Relaxed structures from a DFT study of these cases:
- acetic acid adsorbed on β-Si3N4(0001) with 6.0 OH and 6.0 NH per nm²
- the reaction OH* + AcOH → OAc* + H2O (AcOH = acetic acid) on β-Si3N4(0001) with 6.0 OH and 6.0 NH per nm²
- the reaction AcOH → OAc* + H* (by O-H scission, opening one of the surface's Si-N bonds; AcOH = acetic acid) on β-Si3N4(0001) with 6.0 OH and 6.0 NH per nm²

They can include metastable forms and reference structures, such as a clean host or a free molecule. Learned potentials proposed many of the starting structures, and made any amorphous part.

A slab (H36N60O9Si45), relaxed in r2SCAN+rVV10 with the first 60 atoms held:
150
Lattice="13.1581 0 0 -6.5791 11.3953 0 0 0 27.5" pbc="T T F"
H 10.907 0.976 6
H 6.859 1.361 6
H 1.971 1.461 6
H 4.328 4.775 6
H 0.28 5.159 6
H 8.55 5.26 6
H -2.251 8.573 6
H 6.859 8.958 6
H 1.971 9.058 6
H 4.546 1.866 6.36
H -0.657 2.727 6.36
H 9.268 3.005 6.359
H -2.033 5.664 6.36
H 5.922 6.525 6.36
H 2.69 6.803 6.359
H 4.546 9.463 6.36
H -0.657 10.323 6.36
H -3.89 10.602 6.359
N 8.772 0 7.197
Si 10.487 0.212 7.197
Si 7.731 1.378 7.197
Si 1.52 2.207 7.197
N -0.203 2.392 7.197
N 4.609 2.426 7.197
N 8.752 2.779 7.197
N 2.193 3.798 7.197
Si 3.908 4.011 7.197
Si 1.152 5.177 7.197
Si 8.099 6.006 7.197
N -1.97 6.225 7.197
N 6.376 6.19 7.197
N 2.173 6.577 7.197
N -4.386 7.597 7.197
Si -2.672 7.809 7.197
Si 7.731 8.975 7.197
Si 1.52 9.804 7.197
N -0.203 9.989 7.197
N 4.609 10.023 7.197
N -4.406 10.375 7.197
N 4.386 0 8.649
N 10.985 1.02 8.649
N 1.97 1.372 8.649
N 6.782 1.406 8.649
Si 5.059 1.591 8.649
Si -1.152 2.42 8.649
Si 9.251 3.586 8.649
N -2.193 3.798 8.649
N 4.406 4.818 8.649
N 0.203 5.205 8.649
N 8.549 5.171 8.649
Si -1.52 5.39 8.649
Si 5.427 6.218 8.649
Si 2.672 7.384 8.649
N 4.386 7.597 8.649
N -2.173 8.617 8.649
N 1.97 8.969 8.649
N 6.782 9.003 8.649
Si 5.059 9.188 8.649
Si -1.152 10.017 8.649
Si -3.908 11.183 8.649
N 8.773 0.004 10.116
Si 10.493 0.199 10.098
Si 7.739 1.391 10.1
Si 1.508 2.213 10.099
N -0.218 2.398 10.101
N 4.614 2.41 10.098
N 8.768 2.791 10.099
N 2.193 3.802 10.122
Si 3.914 3.996 10.096
Si 1.16 5.193 10.098
Si 8.082 6.004 10.098
N -1.965 6.211 10.1
N 6.357 6.189 10.1
N 2.184 6.592 10.1
N 8.771 7.592 10.116
Si -2.67 7.799 10.101
Si 7.736 8.98 10.095
Si 1.507 9.809 10.098
N -0.221 9.991 10.103
N 4.616 10.007 10.098
N -4.403 10.387 10.1
N 11 0.995 11.549
N 4.412 4.794 11.548
N 0.217 5.23 11.549
N 8.519 5.169 11.549
N 1.974 8.99 11.541
N 6.788 8.979 11.536
N 1.96 1.389 11.556
N 6.8 1.427 11.551
Si 5.081 1.58 11.559
Si -1.165 2.406 11.562
Si 9.244 3.598 11.565
Si -1.505 5.393 11.564
Si 5.413 6.204 11.562
Si 2.663 7.412 11.561
N -2.188 8.605 11.555
Si 5.075 9.179 11.559
Si -1.165 10.003 11.571
Si -3.918 11.196 11.562
N 4.38 0.002 11.651
N -2.191 3.802 11.667
N 4.383 7.592 11.663
N -0.149 9.974 12.933
N -4.465 10.336 12.926
Si 10.473 0.219 13.015
Si 7.723 1.346 13.027
Si 1.538 2.226 13.001
N -0.165 2.424 12.973
N 4.567 2.449 12.959
N 8.76 2.724 12.966
Si 3.89 4.023 13.01
Si 1.148 5.173 13.012
Si 8.107 6.006 13.014
N 6.402 6.203 12.976
N -2.02 6.257 12.967
N 2.172 6.543 12.966
Si -2.705 7.837 13.014
Si 7.716 8.955 13.005
Si 1.535 9.814 13.015
N 4.578 10.04 12.967
N 8.755 7.589 13.149
N 2.2 11.394 13.146
N 2.188 3.811 13.154
H 4.139 1.809 13.625
H 9.532 2.627 13.625
H -0.468 3.157 13.615
H -2.493 5.631 13.62
H 2.934 6.469 13.639
H 6.103 6.926 13.631
H 4.112 9.419 13.629
H -0.627 10.175 13.803
H -4.121 10.712 13.801
H 11.862 1.401 14.21
H 8.462 4.223 14.23
H 5.261 5.193 14.245
H -0.562 5.773 14.231
O 10.947 1.088 14.315
O 2.071 1.359 14.305
O 6.767 1.364 14.345
H 6.05 2.009 14.254
O 4.347 4.874 14.328
O 0.163 5.131 14.317
O 8.636 5.175 14.319
H 1.823 8.059 14.288
O -2.196 8.685 14.328
O 6.758 8.918 14.329
O 2.063 8.997 14.328
H 6.042 9.571 14.265
H 2.113 1.877 15.115
H -2.78 8.596 15.085

A slab (C2H40N60O11Si45), relaxed in r2SCAN+rVV10 with the first 60 atoms held:
158
Lattice="13.1581 0 0 -6.5791 11.3953 0 0 0 27.5" pbc="T T F"
H 10.907 0.976 6
H 6.859 1.361 6
H 1.971 1.461 6
H 4.328 4.775 6
H 0.28 5.159 6
H 8.55 5.26 6
H -2.251 8.573 6
H 6.859 8.958 6
H 1.971 9.058 6
H 4.546 1.866 6.36
H -0.657 2.727 6.36
H 9.268 3.005 6.359
H -2.033 5.664 6.36
H 5.922 6.525 6.36
H 2.69 6.803 6.359
H 4.546 9.463 6.36
H -0.657 10.323 6.36
H -3.89 10.602 6.359
N 8.772 0 7.197
Si 10.487 0.212 7.197
Si 7.731 1.378 7.197
Si 1.52 2.207 7.197
N -0.203 2.392 7.197
N 4.609 2.426 7.197
N 8.752 2.779 7.197
N 2.193 3.798 7.197
Si 3.908 4.011 7.197
Si 1.152 5.177 7.197
Si 8.099 6.006 7.197
N -1.97 6.225 7.197
N 6.376 6.19 7.197
N 2.173 6.577 7.197
N -4.386 7.597 7.197
Si -2.672 7.809 7.197
Si 7.731 8.975 7.197
Si 1.52 9.804 7.197
N -0.203 9.989 7.197
N 4.609 10.023 7.197
N -4.406 10.375 7.197
N 4.386 0 8.649
N 10.985 1.02 8.649
N 1.97 1.372 8.649
N 6.782 1.406 8.649
Si 5.059 1.591 8.649
Si -1.152 2.42 8.649
Si 9.251 3.586 8.649
N -2.193 3.798 8.649
N 4.406 4.818 8.649
N 0.203 5.205 8.649
N 8.549 5.171 8.649
Si -1.52 5.39 8.649
Si 5.427 6.218 8.649
Si 2.672 7.384 8.649
N 4.386 7.597 8.649
N -2.173 8.617 8.649
N 1.97 8.969 8.649
N 6.782 9.003 8.649
Si 5.059 9.188 8.649
Si -1.152 10.017 8.649
Si -3.908 11.183 8.649
N 8.777 0.017 10.108
Si 10.497 0.21 10.103
Si 7.74 1.399 10.097
N -0.23 2.407 10.101
N 4.596 2.406 10.092
N 8.767 2.795 10.098
Si 3.906 3.998 10.109
Si 1.159 5.183 10.114
Si 8.083 6 10.096
N -1.964 6.211 10.1
N 6.361 6.2 10.092
N 2.193 6.583 10.096
N 8.771 7.584 10.127
Si -2.669 7.796 10.097
Si 7.737 8.969 10.088
Si 1.515 9.825 10.086
N -0.213 9.994 10.093
N 4.621 10.018 10.095
N -4.358 10.332 10.064
Si 1.484 2.178 10.156
N 2.187 3.773 10.188
N 6.793 1.448 11.54
Si 5.077 1.586 11.545
N 8.515 5.168 11.547
Si 5.416 6.225 11.549
Si 2.667 7.441 11.539
N 1.977 9.013 11.524
N 6.8 9.038 11.541
Si -3.872 11.112 11.521
N 11.003 1.008 11.558
N 1.811 1.198 11.596
Si -1.176 2.442 11.559
Si 9.24 3.603 11.563
N 4.42 4.816 11.551
N 0.227 5.266 11.566
Si -1.492 5.4 11.567
N 4.391 7.612 11.643
N -2.171 8.595 11.553
Si 5.072 9.201 11.561
Si -1.146 9.993 11.557
N -2.181 11.39 11.631
N -2.202 3.822 11.661
N 4.542 2.444 12.929
N -0.105 2.551 12.891
N 6.422 6.241 12.943
N -0.152 9.968 12.927
N -4.332 10.254 12.924
Si 10.448 0.23 13.02
Si 7.705 1.365 13.021
N 8.758 2.733 12.967
Si 3.972 4.063 13.045
Si 1.15 5.25 13.047
Si 8.112 6.003 13.009
N -2.015 6.247 12.98
N 2.153 6.642 12.958
Si -2.688 7.822 13.009
Si 7.734 8.93 12.998
Si 1.532 9.828 13.001
N 4.519 10.031 12.965
N 8.75 0.017 13.119
Si 1.051 1.338 13.144
N 8.776 7.575 13.157
N 2.298 4.037 13.35
H 3.94 1.845 13.484
H 9.531 2.631 13.624
H -2.504 5.616 13.616
H 2.93 6.533 13.607
H 6.1 6.922 13.63
H 4.006 9.406 13.587
H -3.601 10.224 13.627
H -0.541 2.967 13.707
H -0.625 10.169 13.799
O 0.144 0.239 13.96
H 5.941 1.976 14.112
H 5.966 9.48 14.147
H 2.079 3.495 14.172
H 8.454 4.207 14.209
H 5.521 5.079 14.246
H -0.595 5.814 14.227
O 10.85 1.109 14.337
O 6.711 1.405 14.311
O 8.611 5.163 14.317
H 1.84 8.086 14.263
O -2.207 8.712 14.315
O 6.732 8.891 14.287
O 2.054 9.031 14.329
O 2.249 1.565 14.351
O 4.599 4.806 14.362
O 0.17 5.229 14.353
H 11.794 0.969 14.531
H -5.905 11.118 14.6
H -2.722 8.535 15.109
C 2.547 0.872 15.478
O -4.564 11.224 15.783
H 4.606 1.151 15.863
H 3.642 2.595 16.165
C 3.65 1.51 16.259
H 3.584 1.202 17.299

A slab (C2H38N60O10Si45), relaxed in r2SCAN+rVV10 with the first 60 atoms held:
155
Lattice="13.1581 0 0 -6.5791 11.3953 0 0 0 27.5" pbc="T T F"
H 10.907 0.976 6
H 6.859 1.361 6
H 1.971 1.461 6
H 4.328 4.775 6
H 0.28 5.159 6
H 8.55 5.26 6
H -2.251 8.573 6
H 6.859 8.958 6
H 1.971 9.058 6
H 4.546 1.866 6.36
H -0.657 2.727 6.36
H 9.268 3.005 6.359
H -2.033 5.664 6.36
H 5.922 6.525 6.36
H 2.69 6.803 6.359
H 4.546 9.463 6.36
H -0.657 10.323 6.36
H -3.89 10.602 6.359
N 8.772 0 7.197
Si 10.487 0.212 7.197
Si 7.731 1.378 7.197
Si 1.52 2.207 7.197
N -0.203 2.392 7.197
N 4.609 2.426 7.197
N 8.752 2.779 7.197
N 2.193 3.798 7.197
Si 3.908 4.011 7.197
Si 1.152 5.177 7.197
Si 8.099 6.006 7.197
N -1.97 6.225 7.197
N 6.376 6.19 7.197
N 2.173 6.577 7.197
N -4.386 7.597 7.197
Si -2.672 7.809 7.197
Si 7.731 8.975 7.197
Si 1.52 9.804 7.197
N -0.203 9.989 7.197
N 4.609 10.023 7.197
N -4.406 10.375 7.197
N 4.386 0 8.649
N 10.985 1.02 8.649
N 1.97 1.372 8.649
N 6.782 1.406 8.649
Si 5.059 1.591 8.649
Si -1.152 2.42 8.649
Si 9.251 3.586 8.649
N -2.193 3.798 8.649
N 4.406 4.818 8.649
N 0.203 5.205 8.649
N 8.549 5.171 8.649
Si -1.52 5.39 8.649
Si 5.427 6.218 8.649
Si 2.672 7.384 8.649
N 4.386 7.597 8.649
N -2.173 8.617 8.649
N 1.97 8.969 8.649
N 6.782 9.003 8.649
Si 5.059 9.188 8.649
Si -1.152 10.017 8.649
Si -3.908 11.183 8.649
Si 10.488 0.198 10.098
Si 7.741 1.389 10.096
Si 1.506 2.213 10.096
N -0.22 2.392 10.101
N 4.611 2.41 10.099
N 8.764 2.791 10.099
N 2.192 3.801 10.122
Si 3.913 3.999 10.098
Si 1.16 5.193 10.1
Si 8.084 6.008 10.098
N -1.965 6.206 10.101
N 6.358 6.196 10.1
N 2.189 6.59 10.101
N -4.383 7.596 10.117
Si -2.663 7.794 10.098
Si 7.739 8.984 10.099
Si 1.503 9.805 10.098
N -0.222 9.995 10.1
N 4.617 10.008 10.102
N -4.399 10.391 10.098
N 2.19 11.393 10.114
N 10.971 1.004 11.545
N 6.799 1.431 11.547
N 4.418 4.795 11.55
N 8.516 5.171 11.549
N -2.159 8.589 11.549
N 1.939 8.971 11.549
N 6.801 9.006 11.55
N 1.963 1.386 11.555
Si 5.08 1.586 11.557
Si -1.174 2.399 11.561
Si 9.243 3.603 11.562
N 0.22 5.231 11.551
Si -1.501 5.385 11.567
Si 5.414 6.211 11.564
Si 2.667 7.405 11.566
Si 5.083 9.192 11.571
Si -1.164 10 11.564
Si -3.914 11.197 11.56
N 4.386 0 11.663
N 10.963 3.799 11.661
N 4.387 7.602 11.667
N -0.16 2.418 12.938
N -4.407 10.321 12.94
Si 10.47 0.228 13.022
Si 7.732 1.359 13.013
Si 1.514 2.236 12.986
N 4.569 2.447 12.963
N 8.757 2.735 12.972
Si 3.893 4.024 13.013
Si 1.145 5.157 13.021
Si 8.114 6.012 13.017
N -2.009 6.245 12.973
N 6.408 6.218 12.975
N 2.179 6.527 12.967
Si -2.692 7.821 13.015
Si 7.735 8.955 13.014
Si 1.543 9.814 13.017
N -0.166 10.014 12.971
N 4.584 10.066 12.959
N 8.766 0.002 13.13
N 2.196 3.799 13.146
N 8.772 7.589 13.136
H 4.146 1.818 13.641
H 9.529 2.645 13.634
H -2.472 5.624 13.636
H 2.942 6.449 13.639
H 6.1 6.929 13.637
H -0.468 10.732 13.628
H -0.566 2.928 13.716
H 4.259 9.451 13.701
H -3.686 10.321 13.655
H 6.041 1.989 14.242
H 8.453 4.23 14.239
H 5.268 5.198 14.242
H -1.315 9.002 14.231
O 10.888 1.099 14.33
O 6.746 1.327 14.318
O 2.082 1.42 14.346
O 4.356 4.875 14.327
O 0.184 5.13 14.337
O 8.634 5.18 14.321
H -0.549 5.762 14.263
H 1.857 8.041 14.258
O -2.232 8.691 14.322
O 2.052 8.988 14.327
O 6.804 8.896 14.355
H 11.818 1.01 14.607
H 6.331 9.713 14.558
O 0.261 0.426 15.223
C 1.456 0.631 15.232
H -3.701 10.555 15.795
C 2.391 0.036 16.234
H 3.17 0.745 16.508
H -4.745 11.103 17.107

A slab (C2H38N60O10Si45), relaxed in r2SCAN+rVV10 with the first 60 atoms held:
155
Lattice="13.1581 0 0 -6.5791 11.3953 0 0 0 27.5" pbc="T T F"
H 10.907 0.976 6
H 6.859 1.361 6
H 1.971 1.461 6
H 4.328 4.775 6
H 0.28 5.159 6
H 8.55 5.26 6
H -2.251 8.573 6
H 6.859 8.958 6
H 1.971 9.058 6
H 4.546 1.866 6.36
H -0.657 2.727 6.36
H 9.268 3.005 6.359
H -2.033 5.664 6.36
H 5.922 6.525 6.36
H 2.69 6.803 6.359
H 4.546 9.463 6.36
H -0.657 10.323 6.36
H -3.89 10.602 6.359
N 8.772 0 7.197
Si 10.487 0.212 7.197
Si 7.731 1.378 7.197
Si 1.52 2.207 7.197
N -0.203 2.392 7.197
N 4.609 2.426 7.197
N 8.752 2.779 7.197
N 2.193 3.798 7.197
Si 3.908 4.011 7.197
Si 1.152 5.177 7.197
Si 8.099 6.006 7.197
N -1.97 6.225 7.197
N 6.376 6.19 7.197
N 2.173 6.577 7.197
N -4.386 7.597 7.197
Si -2.672 7.809 7.197
Si 7.731 8.975 7.197
Si 1.52 9.804 7.197
N -0.203 9.989 7.197
N 4.609 10.023 7.197
N -4.406 10.375 7.197
N 4.386 0 8.649
N 10.985 1.02 8.649
N 1.97 1.372 8.649
N 6.782 1.406 8.649
Si 5.059 1.591 8.649
Si -1.152 2.42 8.649
Si 9.251 3.586 8.649
N -2.193 3.798 8.649
N 4.406 4.818 8.649
N 0.203 5.205 8.649
N 8.549 5.171 8.649
Si -1.52 5.39 8.649
Si 5.427 6.218 8.649
Si 2.672 7.384 8.649
N 4.386 7.597 8.649
N -2.173 8.617 8.649
N 1.97 8.969 8.649
N 6.782 9.003 8.649
Si 5.059 9.188 8.649
Si -1.152 10.017 8.649
Si -3.908 11.183 8.649
Si 10.488 0.198 10.098
Si 7.741 1.389 10.096
Si 1.506 2.212 10.097
N -0.22 2.391 10.101
N 4.611 2.41 10.099
N 8.764 2.791 10.098
N 2.192 3.801 10.122
Si 3.913 3.999 10.098
Si 1.16 5.194 10.1
Si 8.084 6.008 10.098
N -1.965 6.206 10.101
N 6.358 6.196 10.1
N 2.189 6.59 10.101
N -4.383 7.596 10.117
Si -2.663 7.794 10.098
Si 7.739 8.984 10.099
Si 1.503 9.805 10.098
N -0.222 9.995 10.1
N 4.617 10.008 10.101
N -4.399 10.391 10.098
N 2.189 11.393 10.114
N 10.971 1.005 11.545
N 6.798 1.432 11.547
N 4.418 4.795 11.549
N 8.516 5.171 11.549
N -2.159 8.589 11.549
N 1.939 8.97 11.549
N 6.801 9.005 11.55
N 1.962 1.385 11.556
Si 5.08 1.585 11.557
Si -1.174 2.4 11.56
Si 9.244 3.603 11.562
N 0.22 5.232 11.552
Si -1.501 5.385 11.566
Si 5.414 6.211 11.563
Si 2.667 7.405 11.566
Si 5.083 9.193 11.571
Si -1.164 10.001 11.564
Si -3.915 11.197 11.561
N 4.386 0 11.663
N 10.963 3.799 11.66
N 4.387 7.602 11.666
N -0.16 2.419 12.938
N -4.407 10.32 12.941
Si 10.47 0.228 13.021
Si 7.732 1.36 13.012
Si 1.514 2.237 12.987
N 4.568 2.447 12.963
N 8.758 2.735 12.972
Si 3.894 4.024 13.013
Si 1.146 5.158 13.021
Si 8.114 6.012 13.016
N -2.011 6.244 12.972
N 6.408 6.219 12.974
N 2.181 6.527 12.967
Si -2.692 7.821 13.015
Si 7.734 8.955 13.014
Si 1.543 9.815 13.017
N -0.166 10.016 12.97
N 4.583 10.067 12.957
N 8.766 0.003 13.13
N 2.197 3.799 13.148
N 8.772 7.589 13.135
H 4.147 1.818 13.642
H 9.53 2.644 13.633
H -2.474 5.623 13.635
H 2.944 6.449 13.639
H 6.1 6.93 13.637
H -0.467 10.735 13.627
H -0.565 2.934 13.714
H 4.272 9.453 13.705
H -3.684 10.314 13.654
H 6.043 1.993 14.243
H 8.453 4.23 14.238
H 5.269 5.199 14.239
H -1.312 9.002 14.224
O 10.888 1.099 14.33
O 6.747 1.33 14.318
O 2.079 1.422 14.349
O 4.357 4.875 14.327
O 0.184 5.131 14.337
O 8.633 5.18 14.322
H -0.55 5.761 14.263
H 1.857 8.04 14.257
O -2.229 8.692 14.319
O 2.049 8.988 14.328
O 6.802 8.896 14.355
H 11.819 1.01 14.601
H 6.355 9.722 14.576
O 0.261 0.402 15.201
C 1.454 0.617 15.221
H -3.497 10.737 15.745
C 2.387 0.032 16.231
H 2.984 0.824 16.684
H -4.755 10.889 16.987

A slab (C2H40N60O11Si45), relaxed in r2SCAN+rVV10 with the first 60 atoms held:
158
Lattice="13.1581 0 0 -6.5791 11.3953 0 0 0 27.5" pbc="T T F"
H 10.907 0.976 6
H 6.859 1.361 6
H 1.971 1.461 6
H 4.328 4.775 6
H 0.28 5.159 6
H 8.55 5.26 6
H -2.251 8.573 6
H 6.859 8.958 6
H 1.971 9.058 6
H 4.546 1.866 6.36
H -0.657 2.727 6.36
H 9.269 3.005 6.359
H -2.033 5.664 6.36
H 5.922 6.525 6.36
H 2.689 6.803 6.359
H 4.546 9.463 6.36
H -0.657 10.323 6.36
H -3.89 10.602 6.359
N 8.772 0 7.197
Si 10.487 0.212 7.197
Si 7.731 1.379 7.197
Si 1.52 2.207 7.197
N -0.203 2.392 7.197
N 4.609 2.426 7.197
N 8.752 2.779 7.197
N 2.193 3.798 7.197
Si 3.908 4.011 7.197
Si 1.152 5.177 7.197
Si 8.099 6.006 7.197
N -1.97 6.225 7.197
N 6.376 6.191 7.197
N 2.173 6.577 7.197
N -4.386 7.597 7.197
Si -2.672 7.809 7.197
Si 7.731 8.975 7.197
Si 1.52 9.804 7.197
N -0.203 9.989 7.197
N 4.609 10.023 7.197
N -4.406 10.375 7.197
N 4.386 0 8.649
N 10.985 1.02 8.649
N 1.97 1.372 8.649
N 6.783 1.406 8.649
Si 5.059 1.591 8.649
Si -1.152 2.42 8.649
Si 9.251 3.586 8.649
N -2.193 3.799 8.649
N 4.406 4.818 8.649
N 0.203 5.205 8.649
N 8.549 5.171 8.649
Si -1.52 5.389 8.649
Si 5.427 6.218 8.649
Si 2.672 7.384 8.649
N 4.386 7.597 8.649
N -2.173 8.617 8.649
N 1.97 8.969 8.649
N 6.782 9.003 8.649
Si 5.059 9.188 8.649
Si -1.152 10.017 8.649
Si -3.908 11.183 8.649
Si 10.492 0.195 10.097
Si 7.738 1.389 10.101
Si 1.506 2.21 10.1
N -0.219 2.396 10.095
N 4.617 2.41 10.1
N 8.761 2.791 10.096
N 2.194 3.799 10.12
Si 3.915 3.996 10.1
Si 1.163 5.19 10.097
Si 8.081 6.009 10.098
N -1.965 6.209 10.095
N 6.356 6.195 10.102
N 2.188 6.592 10.101
N -4.386 7.598 10.124
Si -2.665 7.796 10.099
Si 7.74 8.99 10.1
Si 1.504 9.805 10.099
N -0.221 9.99 10.1
N 4.617 10.003 10.102
N -4.395 10.39 10.099
N 2.193 11.394 10.118
N 10.998 0.989 11.546
N 0.222 5.232 11.547
Si -1.498 5.376 11.549
N 4.386 0.001 11.629
N 1.935 1.379 11.557
N 6.803 1.428 11.558
Si 5.08 1.586 11.565
Si -1.172 2.405 11.55
Si 9.244 3.608 11.554
N 10.962 3.797 11.635
N 4.416 4.786 11.557
N 8.516 5.176 11.55
Si 5.41 6.199 11.567
Si 2.664 7.407 11.566
N -2.158 8.584 11.559
N 1.935 8.975 11.555
N 6.808 9.027 11.558
Si 5.085 9.183 11.567
Si -1.169 10.006 11.562
Si -3.912 11.208 11.56
N 4.387 7.597 11.664
Si 10.473 0.218 13.015
Si 7.744 1.371 13.022
Si 1.514 2.225 13.021
N -0.185 2.447 12.952
N 4.56 2.427 12.971
N 8.781 2.735 12.959
Si 3.889 4 13.023
Si 1.152 5.162 13.016
Si 8.111 6.014 13.02
N -2.03 6.21 12.953
N 6.409 6.223 12.973
N 2.183 6.534 12.972
Si -2.684 7.789 13.011
Si 7.748 8.967 13.024
Si 1.525 9.822 13.022
N -0.183 10.023 12.979
N 4.57 10.036 12.973
N -4.381 10.335 12.967
N 8.776 0.001 13.141
N 2.188 3.8 13.15
N -4.381 7.595 13.165
H 9.552 2.646 13.619
H -0.497 3.154 13.617
H -2.49 5.585 13.614
H 2.955 6.437 13.631
H 6.102 6.935 13.635
H 4.102 9.416 13.634
H -3.617 10.343 13.647
H -0.521 10.725 13.644
H 4.187 1.776 13.67
H -1.266 9.004 14.131
H 11.851 1.406 14.234
H 8.448 4.225 14.234
H -0.564 5.767 14.235
H 1.863 8.036 14.242
H 6.037 9.569 14.249
H 1.831 0.449 14.255
O 10.936 1.089 14.315
H 6.021 1.905 14.285
O 4.35 4.868 14.328
O 0.167 5.133 14.318
H 5.267 5.179 14.252
O 8.63 5.175 14.321
O -2.128 8.58 14.336
O 6.769 8.937 14.329
O 2.045 8.986 14.324
O 1.939 1.407 14.359
O 6.821 1.365 14.359
O 4.357 0.043 14.831
H -2.576 9.418 15.821
C -2.413 11.277 16.029
O -2.641 10.08 16.552
H 3.47 1.764 16.661
C 4.167 1.002 17.011
H 5.165 1.447 17.017
H 3.905 0.671 18.011
